Relaxed surfaces of MnNCo (P4/mmm)

Miller indices refer to the conventional cell with roughly a = 2.8 Å, c = 3.7 Å. A slab's termination, or an adsorbate's site, needn't be the most stable one. Unless it was free, the lattice is the bulk crystal's, which may come from another functional.

A (110) slab (6 Co, 6 Mn and 6 N atoms, net moment 12.8 μB), relaxed in r2SCAN:
18
Lattice="3.7381 0 0 0 4.0711 0 0 0 24.4577" pbc="T T F"
Mn 0 0 7.032
N 0 2.036 7.096
Co 1.869 2.036 7.329
Co 1.869 0 9.118
N 0 0 9.196
Mn 0 2.036 9.165
Mn 0 0 11.197
N 0 2.036 11.204
Co 1.869 2.036 11.206
N 0 0 13.253
Co 1.869 0 13.252
Mn 0 2.036 13.26
Mn 0 0 15.293
N 0 2.036 15.262
Co 1.869 2.036 15.34
Co 1.869 0 17.128
N 0 0 17.362
Mn 0 2.036 17.426
